Relaxed structures: P21/m ZrSe3(001) on Ima2 Ca2Ga2O5(010)

4 cells of ZrSe3(001) on 1 of Ca2Ga2O5(010), with [100] along [001]; the film is strained by −1.3% and −3.1% in the plane and +2.3% along its normal. The learned potential PET-MAD placed the film on the substrate, for up to three pairs of terminations. DFT then relaxed up to 6 Å on each side of the interface, with the rest of the substrate held and the rest of the film rigid, and the same atoms of each slab alone.

The interface (28 Ca, 28 Ga, 70 O, 72 Se and 24 Zr atoms), relaxed in r2SCAN+rVV10:
222
Lattice="5.3456 0 0 0 14.5744 0 0 0 60.48" pbc="T T F"
O 1.135 7.356 6.826
O 1.134 14.507 6.827
O 0.627 10.93 7.229
O 3.067 2.041 7.456
O 3.063 5.251 7.453
Ga 2.344 10.927 7.644
Ca 5.335 1.585 7.759
Ca 5.335 5.705 7.752
Ga 2.546 0.203 7.938
Ga 2.546 7.092 7.938
Ca 5.325 8.951 7.95
Ca 5.324 12.91 7.949
O 3.025 9.343 8.148
O 3.023 12.51 8.149
Ga 2.588 3.647 8.189
O 0.711 3.646 8.535
O 4.104 0.163 9.145
O 4.104 7.12 9.148
O 1.469 0.322 9.462
O 1.469 6.966 9.462
O 3.329 3.645 9.925
Ga 5.196 3.645 10.247
O 0.266 9.338 10.253
O 0.263 12.525 10.253
Ca 2.705 8.831 10.46
Ca 2.707 13.031 10.457
Ga 0.074 7.301 10.668
Ga 0.074 14.561 10.67
Ca 2.735 1.608 10.853
Ca 2.733 5.681 10.853
Ga 5.187 10.931 11.043
O 0.163 2.063 11.071
O 0.165 5.223 11.074
O 3.307 10.931 11.342
O 4.075 7.5 12.032
O 4.075 14.361 12.032
O 1.402 7.5 12.085
O 1.402 14.361 12.085
O 0.63 10.931 12.764
O 2.922 2.052 13.058
O 2.922 5.235 13.058
Ga 2.505 10.931 13.062
Ca 0.016 1.56 13.303
Ca 0.016 5.727 13.303
Ga 2.751 0 13.451
Ga 2.751 7.287 13.451
Ca 0.016 8.848 13.599
Ca 0.016 13.014 13.599
Ga 2.505 3.644 13.84
O 2.922 9.339 13.845
O 2.922 12.522 13.845
O 0.63 3.644 14.138
O 1.402 0.213 14.817
O 1.402 7.074 14.817
O 4.075 0.213 14.87
O 4.075 7.074 14.87
O 3.303 3.644 15.55
Ga 5.178 3.644 15.847
O 0.249 9.339 15.843
O 0.249 12.522 15.843
Ca 2.688 8.848 16.088
Ca 2.688 13.014 16.088
Ga 0.078 0 16.236
Ga 0.078 7.287 16.236
Ca 2.688 1.56 16.384
Ca 2.688 5.727 16.384
O 0.249 2.052 16.63
O 0.249 5.235 16.63
Ga 5.178 10.931 16.626
O 3.303 10.931 16.923
O 4.075 7.5 17.602
O 4.075 14.361 17.602
O 1.402 7.5 17.655
O 1.402 14.361 17.655
O 0.63 10.931 18.334
O 2.922 2.052 18.628
O 2.922 5.235 18.628
Ga 2.505 10.931 18.632
Ca 0.016 1.56 18.873
Ca 0.016 5.727 18.873
Ga 2.751 0 19.021
Ga 2.751 7.287 19.021
Ca 0.016 8.848 19.169
Ca 0.016 13.014 19.169
Ga 2.505 3.644 19.411
O 2.922 9.339 19.415
O 2.922 12.522 19.415
O 0.63 3.644 19.708
O 1.359 0.213 20.307
O 1.356 7.076 20.304
O 4.038 0.199 20.515
O 4.035 7.088 20.524
O 3.314 3.642 21.119
Ga 5.193 3.645 21.424
O 0.175 9.355 21.409
O 0.178 12.502 21.405
Ca 2.77 8.909 21.61
Ca 2.771 12.956 21.614
Ga 0.101 7.294 21.807
Ga 0.098 14.563 21.805
Ca 2.701 1.56 21.979
Ca 2.708 5.719 21.996
O 0.274 2.046 22.188
O 0.272 5.243 22.192
Ga 5.208 10.93 22.257
O 3.336 10.933 22.563
O 1.557 7.563 22.954
O 1.547 14.294 22.959
O 4.204 7.483 23.406
O 4.195 14.371 23.381
O 0.698 10.931 23.966
O 3.028 2.033 24.307
O 3.042 5.205 24.303
Ga 2.585 10.941 24.292
Ca 5.338 1.666 24.465
Ca 5.344 5.619 24.478
Ga 2.609 7.474 24.489
Ga 2.601 14.421 24.491
Ga 2.389 3.626 24.906
Ca 0.004 8.909 24.885
Ca 0.003 12.964 24.86
O 3.031 9.329 25.017
O 3.024 12.551 25.025
O 0.626 3.639 25.157
O 1.194 0.115 25.61
O 1.213 7.187 25.609
Se 2.594 3.489 27.746
Se 4.537 7.097 27.719
Se 4.549 14.453 27.744
Se 4.738 10.773 27.835
Se 2.384 10.771 28.042
Se 4.916 3.476 28.174
Se 2.239 7.131 28.248
Se 2.246 14.398 28.244
Zr 3.597 8.935 29.636
Zr 3.601 12.602 29.642
Zr 3.589 1.648 29.658
Zr 3.595 5.317 29.651
Se 0.918 1.662 30.638
Se 0.921 5.303 30.636
Se 0.915 8.954 30.628
Se 0.917 12.586 30.63
Se 3.574 3.485 31.668
Se 3.612 7.129 31.675
Se 3.591 10.767 31.661
Se 3.611 14.409 31.679
Zr 0.92 3.482 32.649
Zr 0.92 7.125 32.649
Zr 0.92 10.769 32.649
Zr 0.92 14.412 32.649
Se 2.101 1.759 34.32
Se 2.101 5.403 34.32
Se 2.101 9.046 34.32
Se 2.101 12.69 34.32
Se 5.106 1.565 34.352
Se 5.106 5.209 34.352
Se 5.106 8.852 34.352
Se 5.106 12.496 34.352
Se 3.525 3.583 37.636
Se 3.525 7.226 37.636
Se 3.525 10.87 37.636
Se 3.525 14.513 37.636
Se 1.187 3.379 37.672
Se 1.187 7.022 37.672
Se 1.187 10.666 37.672
Se 1.187 14.31 37.672
Zr 2.37 1.658 39.345
Zr 2.37 5.301 39.345
Zr 2.37 8.945 39.345
Zr 2.37 12.589 39.345
Se 5.042 1.661 40.313
Se 5.042 5.305 40.313
Se 5.042 8.948 40.313
Se 5.042 12.592 40.313
Se 2.374 3.481 41.362
Se 2.374 7.125 41.362
Se 2.374 10.768 41.362
Se 2.374 14.412 41.362
Zr 5.048 3.482 42.333
Zr 5.048 7.125 42.333
Zr 5.048 10.769 42.333
Zr 5.048 14.412 42.333
Se 3.889 1.565 44.037
Se 0.884 1.759 44.004
Se 3.889 5.209 44.037
Se 0.884 5.403 44.004
Se 3.889 8.852 44.037
Se 0.884 9.046 44.004
Se 3.889 12.496 44.037
Se 0.884 12.69 44.004
Se 2.308 3.583 47.32
Se 2.308 7.226 47.32
Se 2.308 10.87 47.32
Se 2.308 14.513 47.32
Se 5.315 3.379 47.356
Se 5.315 7.022 47.356
Se 5.315 10.666 47.356
Se 5.315 14.31 47.356
Zr 1.152 1.658 49.029
Zr 1.152 5.301 49.029
Zr 1.152 8.945 49.029
Zr 1.152 12.589 49.029
Se 3.823 1.661 50.006
Se 3.823 5.304 50.006
Se 3.823 8.948 50.006
Se 3.823 12.592 50.006
Se 1.152 3.48 51.034
Se 1.152 7.124 51.034
Se 1.152 10.767 51.034
Se 1.152 14.411 51.034
Zr 3.824 3.482 52.025
Zr 3.824 7.125 52.025
Zr 3.824 10.769 52.025
Zr 3.824 14.412 52.025
Se 2.65 1.669 53.693
Se 4.997 1.651 53.694
Se 2.65 5.313 53.693
Se 4.997 5.295 53.694
Se 4.997 8.938 53.694
Se 2.65 8.957 53.693
Se 2.65 12.6 53.693
Se 4.997 12.582 53.694

The strained slab of P21/m ZrSe3(001) alone (72 Se and 24 Zr atoms), relaxed in r2SCAN+rVV10:
96
Lattice="5.3456 0 0 0 14.5744 0 0 0 40.32" pbc="T T F"
Se 2.428 3.493 7.307
Se 4.786 3.477 7.312
Se 2.428 7.137 7.307
Se 4.786 7.121 7.312
Se 2.428 10.78 7.307
Se 4.786 10.764 7.312
Se 2.428 14.424 7.307
Se 4.786 14.408 7.312
Zr 3.605 1.663 8.975
Zr 3.605 5.307 8.975
Zr 3.605 8.95 8.975
Zr 3.605 12.594 8.975
Se 0.931 1.663 9.954
Se 0.931 5.306 9.954
Se 0.931 8.95 9.954
Se 0.931 12.594 9.954
Se 3.605 3.485 10.997
Se 3.605 7.129 10.997
Se 3.605 10.772 10.997
Se 3.605 14.416 10.997
Zr 0.931 3.485 11.972
Zr 0.931 7.128 11.972
Zr 0.931 10.772 11.972
Zr 0.931 14.415 11.972
Se 2.113 1.762 13.643
Se 2.113 5.406 13.643
Se 2.113 9.049 13.643
Se 2.113 12.693 13.643
Se 5.118 1.568 13.675
Se 5.118 5.212 13.675
Se 5.118 8.855 13.675
Se 5.118 12.499 13.675
Se 1.199 3.382 16.994
Se 3.537 3.586 16.958
Se 1.199 7.025 16.994
Se 3.537 7.229 16.958
Se 1.199 10.669 16.994
Se 3.537 10.873 16.958
Se 1.199 14.313 16.994
Se 3.537 14.516 16.958
Zr 2.381 1.661 18.667
Zr 2.381 5.304 18.667
Zr 2.381 8.948 18.667
Zr 2.381 12.592 18.667
Se 5.054 1.664 19.635
Se 5.054 5.308 19.635
Se 5.054 8.951 19.635
Se 5.054 12.595 19.635
Se 2.386 3.484 20.685
Se 2.386 7.128 20.685
Se 2.386 10.771 20.685
Se 2.386 14.415 20.685
Zr 5.059 3.485 21.656
Zr 5.059 7.128 21.656
Zr 5.059 10.772 21.656
Zr 5.059 14.415 21.656
Se 0.895 1.762 23.327
Se 0.895 5.406 23.327
Se 0.895 9.049 23.327
Se 0.895 12.693 23.327
Se 3.9 1.568 23.359
Se 3.9 5.212 23.359
Se 3.9 8.855 23.359
Se 3.9 12.499 23.359
Se 2.319 3.586 26.642
Se 2.319 7.229 26.642
Se 2.319 10.873 26.642
Se 2.319 14.516 26.642
Se 5.327 3.382 26.679
Se 5.327 7.025 26.679
Se 5.327 10.669 26.679
Se 5.327 14.313 26.679
Zr 1.164 1.661 28.351
Zr 1.164 5.304 28.351
Zr 1.164 8.948 28.351
Zr 1.164 12.592 28.351
Se 3.834 1.664 29.328
Se 3.834 5.307 29.328
Se 3.834 8.951 29.328
Se 3.834 12.595 29.328
Se 1.164 3.483 30.357
Se 1.164 7.127 30.357
Se 1.164 10.77 30.357
Se 1.164 14.414 30.357
Zr 3.835 3.485 31.348
Zr 3.835 7.128 31.348
Zr 3.835 10.772 31.348
Zr 3.835 14.415 31.348
Se 2.662 1.673 33.016
Se 5.008 1.654 33.016
Se 2.662 5.316 33.016
Se 5.008 5.298 33.016
Se 5.008 8.941 33.016
Se 2.662 8.96 33.016
Se 2.662 12.603 33.016
Se 5.008 12.585 33.016

The interface (28 Ca, 28 Ga, 70 O, 72 Se and 24 Zr atoms), relaxed in r2SCAN+rVV10:
222
Lattice="5.3456 0 0 0 14.5744 0 0 0 60.48" pbc="T T F"
O 4.321 14.499 6.732
O 0.966 7.349 6.798
O 0.661 10.903 7.119
O 2.605 2.127 7.346
O 2.974 5.313 7.434
Ca 0.232 1.568 7.585
Ga 2.335 10.752 7.62
Ca 5.219 5.728 7.763
Ga 3.002 0.343 7.873
Ga 2.431 7.142 7.877
Ca 5.245 8.951 7.912
Ca 5.266 12.844 7.914
O 2.944 9.092 8.015
Ga 2.473 3.733 8.193
O 3.184 12.1 8.365
O 0.593 3.687 8.506
O 1.438 0.03 8.851
O 4.076 7.094 9.226
O 4.079 0.369 9.424
O 1.45 6.929 9.446
O 3.296 3.6 9.888
Ga 5.17 3.606 10.223
O 0.281 9.372 10.193
O 0.256 12.562 10.261
Ca 2.694 8.796 10.447
Ca 2.703 12.98 10.387
Ga 0.06 7.274 10.641
Ga 0.077 14.538 10.657
Ca 2.679 1.587 10.836
Ca 2.76 5.681 10.822
O 0.342 2.029 10.994
Ga 5.182 10.939 11.017
O 0.127 5.17 11.083
O 3.311 10.913 11.331
O 4.075 7.5 12.008
O 4.075 14.361 12.008
O 1.402 7.5 12.06
O 1.402 14.361 12.06
O 0.63 10.931 12.74
O 2.922 2.052 13.033
O 2.922 5.235 13.033
Ga 2.505 10.931 13.037
Ca 0.016 1.56 13.278
Ca 0.016 5.727 13.278
Ga 2.751 0 13.426
Ga 2.751 7.287 13.426
Ca 0.016 8.848 13.575
Ca 0.016 13.014 13.575
Ga 2.505 3.644 13.816
O 2.922 9.339 13.82
O 2.922 12.522 13.82
O 0.63 3.644 14.113
O 1.402 0.213 14.793
O 4.075 0.213 14.845
O 1.402 7.074 14.793
O 4.075 7.074 14.845
O 3.303 3.644 15.525
Ga 5.178 3.644 15.822
O 0.249 9.339 15.818
O 0.249 12.522 15.818
Ca 2.688 8.848 16.063
Ca 2.688 13.014 16.063
Ga 0.078 0 16.212
Ga 0.078 7.287 16.212
Ca 2.688 1.56 16.36
Ca 2.688 5.727 16.36
O 0.249 2.052 16.605
O 0.249 5.235 16.605
Ga 5.178 10.931 16.601
O 3.303 10.931 16.898
O 1.402 7.5 17.63
O 4.075 7.5 17.578
O 1.402 14.361 17.63
O 4.075 14.361 17.578
O 0.63 10.931 18.31
O 2.922 2.052 18.603
O 2.922 5.235 18.603
Ga 2.505 10.931 18.607
Ca 0.016 1.56 18.849
Ca 0.016 5.727 18.849
Ga 2.751 0 18.997
Ga 2.751 7.287 18.997
Ca 0.016 8.848 19.145
Ca 0.016 13.014 19.145
Ga 2.505 3.644 19.386
O 2.922 9.339 19.39
O 2.922 12.522 19.39
O 0.63 3.644 19.683
O 1.365 0.218 20.307
O 4.144 7.078 20.308
O 4.048 0.215 20.463
O 1.469 7.102 20.474
O 3.319 3.623 21.086
Ga 5.188 3.657 21.402
O 0.295 9.311 21.446
O 0.176 12.467 21.367
Ca 2.66 8.903 21.576
Ca 2.75 12.979 21.585
Ga 0.042 7.263 21.765
Ga 0.065 14.563 21.786
Ca 2.685 1.531 21.954
Ca 2.688 5.677 21.984
O 0.288 2.093 22.225
O 0.264 5.276 22.159
Ga 5.181 10.9 22.221
O 3.302 10.931 22.475
O 3.93 7.511 22.907
O 1.483 14.27 22.953
O 4.122 14.388 23.263
O 1.284 7.422 23.697
O 0.634 10.931 23.943
O 3.101 4.874 24.055
Ga 2.52 11.02 24.189
O 2.944 1.852 24.378
Ca 5.255 1.649 24.498
Ca 5.237 5.554 24.475
Ga 2.931 7.598 24.501
Ga 2.485 14.453 24.507
Ca 5.266 12.985 24.735
Ga 2.311 3.494 24.804
O 2.973 12.611 24.943
Ca 0.052 8.907 25.019
O 3 9.462 24.962
O 0.625 3.605 25.299
O 1.039 0.066 25.629
O 4.21 7.135 25.669
Se 4.455 1.69 27.892
Se 2.321 5.319 27.918
Se 4.511 12.622 27.974
Se 2.221 8.944 28.067
Se 4.569 9.013 28.108
Se 2.158 12.606 28.13
Se 2.106 1.681 28.168
Se 4.663 5.342 28.175
Zr 3.392 3.499 29.697
Zr 3.397 7.13 29.728
Zr 3.374 10.811 29.738
Zr 3.378 14.452 29.699
Se 0.718 3.506 30.693
Se 0.723 7.148 30.698
Se 0.707 10.797 30.7
Se 0.706 14.439 30.69
Se 3.394 1.686 31.732
Se 3.379 5.317 31.739
Se 3.385 8.97 31.741
Se 3.389 12.634 31.741
Zr 0.714 1.686 32.71
Zr 0.714 5.329 32.71
Zr 0.714 8.973 32.71
Zr 0.714 12.616 32.71
Se 1.873 3.413 34.414
Se 4.878 3.607 34.381
Se 1.873 7.056 34.414
Se 4.878 7.25 34.381
Se 1.873 10.7 34.414
Se 4.878 10.894 34.381
Se 1.873 14.344 34.414
Se 4.878 14.537 34.381
Se 0.447 1.583 37.733
Se 3.454 1.787 37.697
Se 0.447 5.226 37.733
Se 3.454 5.43 37.697
Se 0.447 8.87 37.733
Se 3.454 9.074 37.697
Se 0.447 12.514 37.733
Se 3.454 12.717 37.697
Zr 4.609 3.506 39.406
Zr 4.609 7.149 39.406
Zr 4.609 10.793 39.406
Zr 4.609 14.436 39.406
Se 1.937 3.509 40.374
Se 1.937 7.152 40.374
Se 1.937 10.796 40.374
Se 1.937 14.439 40.374
Se 4.605 1.685 41.424
Se 4.605 5.329 41.424
Se 4.605 8.972 41.424
Se 4.605 12.616 41.424
Zr 1.932 1.686 42.394
Zr 1.932 5.329 42.394
Zr 1.932 8.973 42.394
Zr 1.932 12.616 42.394
Se 3.091 3.413 44.098
Se 0.75 3.607 44.066
Se 3.091 7.056 44.098
Se 0.75 7.25 44.066
Se 3.091 10.7 44.098
Se 0.75 10.894 44.066
Se 3.091 14.344 44.098
Se 0.75 14.537 44.066
Se 1.664 1.583 47.417
Se 4.672 1.787 47.381
Se 1.664 5.226 47.417
Se 4.672 5.43 47.381
Se 1.664 8.87 47.417
Se 4.672 9.074 47.381
Se 1.664 12.514 47.417
Se 4.672 12.717 47.381
Zr 0.481 3.506 49.09
Zr 0.481 7.149 49.09
Zr 0.481 10.793 49.09
Zr 0.481 14.436 49.09
Se 3.157 3.509 50.067
Se 3.157 7.152 50.067
Se 3.157 10.796 50.067
Se 3.157 14.439 50.067
Se 0.482 1.684 51.095
Se 0.482 5.328 51.095
Se 0.482 8.971 51.095
Se 0.482 12.615 51.095
Zr 3.156 1.685 52.086
Zr 3.156 5.329 52.086
Zr 3.156 8.973 52.086
Zr 3.156 12.616 52.086
Se 1.983 3.498 53.755
Se 4.329 3.517 53.754
Se 1.983 7.142 53.755
Se 4.329 7.161 53.754
Se 1.983 10.786 53.755
Se 4.329 10.804 53.754
Se 1.983 14.429 53.755
Se 4.329 14.448 53.754

The interface (28 Ca, 28 Ga, 70 O, 72 Se and 24 Zr atoms), relaxed in r2SCAN+rVV10:
222
Lattice="5.3456 0 0 0 14.5744 0 0 0 60.48" pbc="T T F"
O 4.294 7.371 7.078
O 4.292 14.496 7.078
O 0.68 10.931 7.473
O 2.547 2.04 7.751
O 2.545 5.252 7.75
Ca 0.135 1.558 7.955
Ca 0.135 5.734 7.956
Ga 2.343 10.93 8.062
Ga 2.946 0.212 8.254
Ga 2.948 7.081 8.255
Ca 5.263 8.989 8.263
Ca 5.263 12.876 8.26
Ga 2.386 3.646 8.569
O 3.023 9.388 8.62
O 3.023 12.471 8.62
O 0.476 3.645 8.845
O 1.366 0.091 9.33
O 1.368 7.196 9.335
O 4.041 0.398 9.777
O 4.044 6.891 9.777
O 3.253 3.644 10.258
Ga 5.131 3.643 10.571
O 0.219 9.327 10.588
O 0.214 12.536 10.587
Ca 2.695 8.833 10.804
Ca 2.697 13.03 10.802
Ga 0.078 7.297 10.965
Ga 0.078 14.568 10.964
Ca 2.647 1.607 11.162
Ca 2.647 5.682 11.161
O 0.302 2.079 11.371
O 0.3 5.208 11.373
Ga 5.162 10.932 11.362
O 3.288 10.931 11.658
O 4.075 7.5 12.337
O 4.075 14.361 12.337
O 1.402 7.5 12.39
O 1.402 14.361 12.39
O 0.63 10.931 13.069
O 2.922 2.052 13.363
O 2.922 5.235 13.363
Ga 2.505 10.931 13.367
Ca 0.016 1.56 13.608
Ca 0.016 5.727 13.608
Ga 2.751 0 13.756
Ga 2.751 7.287 13.756
Ca 0.016 8.848 13.904
Ca 0.016 13.014 13.904
Ga 2.505 3.644 14.145
O 2.922 9.339 14.15
O 2.922 12.522 14.15
O 0.63 3.644 14.443
O 1.402 0.213 15.122
O 1.402 7.074 15.122
O 4.075 0.213 15.175
O 4.075 7.074 15.175
O 3.303 3.644 15.854
O 0.249 9.339 16.148
O 0.249 12.522 16.148
Ga 5.178 3.644 16.152
Ca 2.688 8.848 16.393
Ca 2.688 13.014 16.393
Ga 0.078 0 16.541
Ga 0.078 7.287 16.541
Ca 2.688 1.56 16.689
Ca 2.688 5.727 16.689
O 0.249 2.052 16.935
O 0.249 5.235 16.935
Ga 5.178 10.931 16.93
O 3.303 10.931 17.228
O 4.075 7.5 17.907
O 4.075 14.361 17.907
O 1.402 7.5 17.96
O 1.402 14.361 17.96
O 0.63 10.931 18.639
O 2.922 2.052 18.933
O 2.922 5.235 18.933
Ga 2.505 10.931 18.937
Ca 0.016 1.56 19.178
Ca 0.016 5.727 19.178
Ga 2.751 0 19.326
Ga 2.751 7.287 19.326
Ca 0.016 8.848 19.474
Ca 0.016 13.014 19.474
Ga 2.505 3.644 19.715
O 2.922 9.339 19.72
O 2.922 12.522 19.72
O 0.63 3.644 20.013
O 4.115 0.195 20.663
O 4.115 7.092 20.663
O 1.448 0.17 20.761
O 1.448 7.117 20.761
O 3.301 3.643 21.428
Ga 5.184 3.643 21.729
O 0.255 9.338 21.727
O 0.255 12.523 21.727
Ca 2.653 8.878 21.93
Ca 2.652 12.984 21.93
Ga 0.042 7.304 22.095
Ga 0.042 14.557 22.095
Ca 2.659 1.59 22.251
Ca 2.659 5.697 22.251
O 0.221 1.992 22.385
O 0.222 5.295 22.384
Ga 5.156 10.931 22.497
O 3.289 10.931 22.74
O 3.929 7.435 23.299
O 3.929 14.426 23.299
O 1.2 7.513 23.793
O 1.2 14.348 23.794
O 0.625 10.931 24.189
Ga 2.512 10.931 24.473
Ca 5.235 1.641 24.64
O 2.867 2.007 24.583
O 2.867 5.279 24.583
Ca 5.234 5.646 24.639
O 0.503 3.643 24.787
Ga 2.782 7.395 24.786
Ga 2.782 14.466 24.786
O 2.953 9.301 25.129
O 2.953 12.56 25.129
Ga 2.246 3.643 25.192
Ca 0.025 9.021 25.277
Ca 0.025 12.84 25.278
O 4.248 0.121 26.055
O 4.248 7.166 26.055
Se 1.482 0.004 27.539
Se 1.481 7.282 27.538
Se 4.518 3.642 27.634
Se 1.678 10.929 27.645
Se 4.338 10.929 27.643
Se 1.893 3.642 27.725
Se 4.118 0.03 27.878
Se 4.118 7.254 27.878
Zr 0.394 1.866 29.214
Zr 0.394 5.419 29.214
Zr 0.348 9.157 29.207
Zr 0.349 12.701 29.208
Se 3.041 1.824 30.274
Se 3.041 5.461 30.274
Se 3.012 9.111 30.258
Se 3.013 12.747 30.258
Se 0.35 7.292 31.228
Se 0.349 14.566 31.228
Se 0.374 3.642 31.276
Se 0.353 10.929 31.268
Zr 3.028 3.642 32.263
Zr 3.028 7.285 32.263
Zr 3.028 10.929 32.263
Zr 3.028 14.573 32.263
Se 1.847 1.919 33.934
Se 1.847 5.563 33.934
Se 1.847 9.207 33.934
Se 1.847 12.85 33.934
Se 4.187 1.726 33.966
Se 4.187 5.369 33.966
Se 4.187 9.013 33.966
Se 4.187 12.656 33.966
Se 0.423 0.099 37.249
Se 0.423 3.743 37.249
Se 0.423 7.386 37.249
Se 0.423 11.03 37.249
Se 2.761 3.539 37.286
Se 2.761 7.183 37.286
Se 2.761 10.826 37.286
Se 2.761 14.47 37.286
Zr 1.578 1.818 38.959
Zr 1.578 5.462 38.959
Zr 1.578 9.105 38.959
Zr 1.578 12.749 38.959
Se 4.252 1.821 39.927
Se 4.252 5.465 39.927
Se 4.252 9.108 39.927
Se 4.252 12.752 39.927
Se 1.574 3.641 40.976
Se 1.574 7.285 40.976
Se 1.574 10.929 40.976
Se 1.574 14.572 40.976
Zr 4.246 3.642 41.947
Zr 4.246 7.285 41.947
Zr 4.246 10.929 41.947
Zr 4.246 14.573 41.947
Se 3.064 1.919 43.618
Se 3.064 5.563 43.618
Se 3.064 9.207 43.618
Se 3.064 12.85 43.618
Se 0.059 1.726 43.651
Se 0.059 5.369 43.651
Se 0.059 9.013 43.651
Se 0.059 12.656 43.651
Se 1.64 0.099 46.934
Se 1.64 3.743 46.934
Se 1.64 7.386 46.934
Se 1.64 11.03 46.934
Se 3.978 3.539 46.97
Se 3.978 7.183 46.97
Se 3.978 10.826 46.97
Se 3.978 14.47 46.97
Zr 2.796 1.818 48.643
Zr 2.796 5.462 48.643
Zr 2.796 9.105 48.643
Zr 2.796 12.749 48.643
Se 0.126 1.821 49.62
Se 0.126 5.465 49.62
Se 0.126 9.108 49.62
Se 0.126 12.752 49.62
Se 2.796 3.64 50.648
Se 2.796 7.284 50.648
Se 2.796 10.928 50.648
Se 2.796 14.571 50.648
Zr 0.124 3.642 51.639
Zr 0.124 7.285 51.639
Zr 0.124 10.929 51.639
Zr 0.124 14.572 51.639
Se 1.298 1.83 53.307
Se 4.297 1.811 53.308
Se 1.298 5.473 53.307
Se 4.297 5.455 53.308
Se 1.298 9.117 53.307
Se 4.297 9.098 53.308
Se 4.297 12.742 53.308
Se 1.298 12.761 53.307
